Relaxed surfaces of BCrO3 (R-3c)

Miller indices refer to the conventional cell with roughly a = 4.6 Å, c = 14.2 Å. A slab's termination, or an adsorbate's site, needn't be the most stable one. Unless it was free, the lattice is the bulk crystal's, which may come from another functional.

A (10-14) slab (8 B, 8 Cr and 24 O atoms), relaxed in r2SCAN:
40
Lattice="4.5828 0 0 0 7.11 0 0 0 23.8321" pbc="T T F"
O 0.759 2.582 7.186
O 3.824 6.137 7.186
O 3.227 3.504 7.837
O 1.356 7.059 7.837
B 0.041 3.474 7.891
B 4.542 7.029 7.891
Cr 2.237 1.744 8.017
Cr 2.346 5.299 8.017
O 3.891 0.827 8.739
O 0.692 4.382 8.739
O 1.604 1.994 9.816
O 2.978 5.549 9.816
Cr 4.569 1.1 10.57
B 2.298 2.894 10.603
O 3.668 2.888 10.578
Cr 0.014 4.655 10.57
O 0.914 6.443 10.578
B 2.285 6.449 10.603
O 2.976 0.218 11.394
O 1.607 3.773 11.394
O 0.684 1.389 12.438
O 3.899 4.944 12.438
B 4.576 2.268 13.229
B 0.007 5.823 13.229
Cr 2.277 0.507 13.262
O 3.206 2.274 13.254
Cr 2.305 4.062 13.262
O 1.377 5.829 13.254
O 0.687 3.168 14.016
O 3.896 6.723 14.016
O 1.6 0.78 15.093
O 2.983 4.335 15.093
Cr 0.055 3.418 15.815
Cr 4.528 6.973 15.815
B 2.251 1.688 15.941
B 2.332 5.243 15.941
O 3.648 1.658 15.994
O 0.935 5.213 15.994
O 1.533 2.58 16.646
O 3.05 6.135 16.646

A (10-14) slab with OH added as an adsorbate (16 B, 16 Cr, 1 H and 49 O atoms, net moment 1 μB), relaxed in r2SCAN with the first 40 atoms held:
82
Lattice="4.5828 7.11 0 -4.5828 7.11 0 0 0 23.8321" pbc="T T F"
O 0.759 2.582 5.936
O -0.759 6.137 5.936
O 3.824 6.137 5.936
O 0.759 9.692 5.936
O -1.356 3.504 6.587
B 0.041 3.474 6.641
B -0.041 7.029 6.641
O -3.227 7.059 6.587
O 1.356 7.059 6.587
O -1.356 10.614 6.587
B 0.041 10.584 6.641
B -0.041 14.139 6.641
Cr -2.237 5.299 6.767
Cr 2.346 5.299 6.767
Cr -2.346 8.854 6.767
Cr 2.237 8.854 6.767
O 0.692 4.382 7.489
O -0.692 7.937 7.489
O 3.891 7.937 7.489
O 0.692 11.492 7.489
O -1.604 5.549 8.566
O 2.978 5.549 8.566
O -2.978 9.104 8.566
O 1.604 9.104 8.566
Cr -0.014 1.1 9.32
O -0.914 2.888 9.328
Cr 0.014 4.655 9.32
O -3.668 6.443 9.328
O 0.914 6.443 9.328
Cr -0.014 8.21 9.32
O -0.914 9.998 9.328
Cr 0.014 11.765 9.32
B -2.298 6.449 9.353
B 2.285 6.449 9.353
B -2.285 10.004 9.353
B 2.298 10.004 9.353
O 1.607 3.773 10.144
O -1.607 7.328 10.144
O 2.976 7.328 10.144
O 1.607 10.883 10.144
O 0.69 1.378 11.186
O -0.682 4.957 11.198
O 0.686 8.496 11.184
O -0.683 12.056 11.185
O -1.375 2.267 12
B -0.004 2.258 11.97
Cr -2.27 4.062 11.993
Cr 2.303 4.062 12.001
O -3.202 5.828 12.003
B 0.001 5.843 12.007
O 1.379 5.83 12.004
Cr -2.282 7.607 12.023
Cr 2.269 7.61 12.01
O -1.374 9.383 12.002
B -0.005 9.374 11.976
B 0.011 12.933 11.975
O 0.692 3.158 12.757
O -0.665 6.74 12.807
O 3.895 6.717 12.769
O 0.692 10.278 12.755
O -1.583 4.339 13.813
O -1.592 11.435 13.83
O -2.982 7.888 13.853
O 1.584 7.881 13.854
Cr 0.054 3.405 14.547
B -2.246 5.239 14.636
Cr 0.062 10.53 14.551
Cr -0.048 14.084 14.556
O -0.936 1.642 14.735
O 0.944 5.191 14.72
B 2.339 5.216 14.679
B -2.327 8.802 14.696
B 2.249 8.814 14.673
O 0.947 12.334 14.715
Cr 0.001 6.984 14.765
O -0.934 8.787 14.758
O -1.534 6.152 15.338
O 1.583 9.771 15.334
O 1.524 2.583 15.393
O 3.057 6.094 15.415
O 0.728 7.324 16.312
H 1.559 6.805 16.4

A (10-14) slab with OH added as an adsorbate (16 B, 16 Cr, 1 H and 49 O atoms, net moment 1 μB), relaxed in r2SCAN with the first 40 atoms held:
82
Lattice="4.5828 7.11 0 -4.5828 7.11 0 0 0 23.8321" pbc="T T F"
O 0.759 2.582 5.936
O -0.759 6.137 5.936
O 3.824 6.137 5.936
O 0.759 9.692 5.936
O -1.356 3.504 6.587
B 0.041 3.474 6.641
B -0.041 7.029 6.641
O -3.227 7.059 6.587
O 1.356 7.059 6.587
O -1.356 10.614 6.587
B 0.041 10.584 6.641
B -0.041 14.139 6.641
Cr -2.237 5.299 6.767
Cr 2.346 5.299 6.767
Cr -2.346 8.854 6.767
Cr 2.237 8.854 6.767
O 0.692 4.382 7.489
O -0.692 7.937 7.489
O 3.891 7.937 7.489
O 0.692 11.492 7.489
O -1.604 5.549 8.566
O 2.978 5.549 8.566
O -2.978 9.104 8.566
O 1.604 9.104 8.566
Cr -0.014 1.1 9.32
O -0.914 2.888 9.328
Cr 0.014 4.655 9.32
O -3.668 6.443 9.328
O 0.914 6.443 9.328
Cr -0.014 8.21 9.32
O -0.914 9.998 9.328
Cr 0.014 11.765 9.32
B -2.298 6.449 9.353
B 2.285 6.449 9.353
B -2.285 10.004 9.353
B 2.298 10.004 9.353
O 1.607 3.773 10.144
O -1.607 7.328 10.144
O 2.976 7.328 10.144
O 1.607 10.883 10.144
O 0.693 1.396 11.192
O -0.684 4.938 11.191
O 0.681 8.493 11.191
O -0.683 12.057 11.18
O -1.373 2.273 11.998
B -0.002 2.274 11.985
Cr -2.286 4.048 12.022
Cr 2.311 4.074 12.015
O -3.2 5.826 11.986
B 0.005 5.817 11.983
O 1.373 5.832 12.013
Cr -2.293 7.613 11.996
Cr 2.263 7.62 12.006
O -1.372 9.381 12.009
B 0.004 9.382 11.999
B 0.018 12.924 11.966
O 3.906 6.74 12.741
O 0.692 3.161 12.794
O -0.687 6.706 12.785
O 0.701 10.262 12.789
O -3.017 7.838 13.828
O -1.574 11.476 13.768
O -1.603 4.342 13.86
O 1.583 7.873 13.857
Cr 4.483 7.023 14.501
Cr 0.053 3.435 14.588
Cr -0.026 6.922 14.587
Cr -0.054 10.569 14.636
O -0.96 1.688 14.687
B -2.273 5.262 14.687
B -2.354 8.709 14.705
O -0.971 8.713 14.746
B 2.204 8.828 14.683
O 0.909 12.392 14.701
O 1.018 5.141 14.943
B 2.485 5.01 14.971
O 3.102 6.33 15.267
O 1.454 2.426 15.445
O -1.535 6.129 15.404
O 1.504 9.698 15.409
O -1.405 11.289 16.04
H -2.02 10.539 16.22

A (10-14) slab (16 B, 16 Cr and 48 O atoms), relaxed in HSE06+D4 with the first 40 atoms held:
80
Lattice="4.5828 7.11 0 -4.5828 7.11 0 0 0 23.8321" pbc="T T F"
O 0.759 2.582 5.936
O -0.759 6.137 5.936
O 3.824 6.137 5.936
O 0.759 9.692 5.936
O -1.356 3.504 6.587
B 0.041 3.474 6.641
B -0.041 7.029 6.641
O -3.227 7.059 6.587
O 1.356 7.059 6.587
O -1.356 10.614 6.587
B 0.041 10.584 6.641
B -0.041 14.139 6.641
Cr -2.237 5.299 6.767
Cr 2.346 5.299 6.767
Cr -2.346 8.854 6.767
Cr 2.237 8.854 6.767
O 0.692 4.382 7.489
O -0.692 7.937 7.489
O 3.891 7.937 7.489
O 0.692 11.492 7.489
O -1.604 5.549 8.566
O 2.978 5.549 8.566
O -2.978 9.104 8.566
O 1.604 9.104 8.566
Cr -0.014 1.1 9.32
O -0.914 2.888 9.328
Cr 0.014 4.655 9.32
O -3.668 6.443 9.328
O 0.914 6.443 9.328
Cr -0.014 8.21 9.32
O -0.914 9.998 9.328
Cr 0.014 11.765 9.32
B -2.298 6.449 9.353
B 2.285 6.449 9.353
B -2.285 10.004 9.353
B 2.298 10.004 9.353
O 1.607 3.773 10.144
O -1.607 7.328 10.144
O 2.976 7.328 10.144
O 1.607 10.883 10.144
O 0.683 1.391 11.168
O -0.683 4.946 11.168
O 0.683 8.501 11.168
O -0.683 12.056 11.168
B -0.009 2.274 11.949
B 0.009 5.829 11.949
B -0.009 9.384 11.949
B 0.009 12.939 11.949
O -1.377 2.278 11.975
Cr -2.277 4.066 11.985
Cr 2.306 4.066 11.985
O -3.206 5.833 11.975
O 1.377 5.833 11.975
Cr -2.306 7.621 11.985
Cr 2.277 7.621 11.985
O -1.377 9.388 11.975
O 0.686 3.174 12.727
O -0.686 6.729 12.727
O 3.896 6.729 12.727
O 0.686 10.284 12.727
O -1.598 4.339 13.805
O -2.985 7.894 13.805
O 1.598 7.894 13.805
O -1.598 11.449 13.805
Cr 0.055 3.428 14.514
Cr -0.055 6.983 14.514
Cr 0.055 10.538 14.514
Cr -0.055 14.093 14.514
B -2.251 5.253 14.643
B 2.332 5.253 14.643
B -2.332 8.808 14.643
B 2.251 8.808 14.643
O -0.937 1.668 14.689
O 0.937 5.223 14.689
O -0.937 8.778 14.689
O 0.937 12.333 14.689
O 1.528 2.59 15.338
O -1.528 6.145 15.338
O 3.055 6.145 15.338
O 1.528 9.7 15.338

A (10-14) slab with OH added as an adsorbate (16 B, 16 Cr, 1 H and 49 O atoms, net moment 1 μB), relaxed in HSE06+D4 with the first 40 atoms held:
82
Lattice="4.5828 7.11 0 -4.5828 7.11 0 0 0 23.8321" pbc="T T F"
O 0.759 2.582 5.936
O -0.759 6.137 5.936
O 3.824 6.137 5.936
O 0.759 9.692 5.936
O -1.356 3.504 6.587
B 0.041 3.474 6.641
B -0.041 7.029 6.641
O -3.227 7.059 6.587
O 1.356 7.059 6.587
O -1.356 10.614 6.587
B 0.041 10.584 6.641
B -0.041 14.139 6.641
Cr -2.237 5.299 6.767
Cr 2.346 5.299 6.767
Cr -2.346 8.854 6.767
Cr 2.237 8.854 6.767
O 0.692 4.382 7.489
O -0.692 7.937 7.489
O 3.891 7.937 7.489
O 0.692 11.492 7.489
O -1.604 5.549 8.566
O 2.978 5.549 8.566
O -2.978 9.104 8.566
O 1.604 9.104 8.566
Cr -0.014 1.1 9.32
O -0.914 2.888 9.328
Cr 0.014 4.655 9.32
O -3.668 6.443 9.328
O 0.914 6.443 9.328
Cr -0.014 8.21 9.32
O -0.914 9.998 9.328
Cr 0.014 11.765 9.32
B -2.298 6.449 9.353
B 2.285 6.449 9.353
B -2.285 10.004 9.353
B 2.298 10.004 9.353
O 1.607 3.773 10.144
O -1.607 7.328 10.144
O 2.976 7.328 10.144
O 1.607 10.883 10.144
O 0.689 1.379 11.168
O -0.681 4.961 11.181
O 0.684 8.498 11.165
O -0.681 12.058 11.167
B -0.006 2.263 11.941
B -0.008 9.379 11.947
B 0.013 12.938 11.947
O -1.375 2.271 11.973
Cr -2.269 4.065 11.969
Cr 2.305 4.065 11.976
O -3.202 5.832 11.976
B 0.005 5.847 11.982
O 1.38 5.833 11.978
Cr -2.284 7.611 11.999
Cr 2.268 7.614 11.984
O -1.374 9.386 11.976
O 0.69 3.164 12.719
O 3.896 6.723 12.731
O 0.689 10.285 12.716
O -0.662 6.747 12.773
O -1.583 4.343 13.778
O -2.986 7.891 13.818
O 1.58 7.887 13.812
O -1.593 11.44 13.795
Cr 0.053 3.41 14.498
Cr 0.062 10.537 14.503
Cr -0.052 14.093 14.508
B -2.247 5.249 14.589
B 2.335 5.227 14.629
B 2.248 8.822 14.621
O -0.938 1.649 14.68
O 0.941 5.201 14.661
Cr -0.002 6.988 14.713
B -2.328 8.807 14.65
O -0.936 8.789 14.707
O 0.948 12.344 14.666
O 1.522 2.591 15.337
O -1.528 6.161 15.28
O 1.58 9.776 15.276
O 3.051 6.108 15.358
O 0.714 7.308 16.247
H 1.555 6.81 16.331
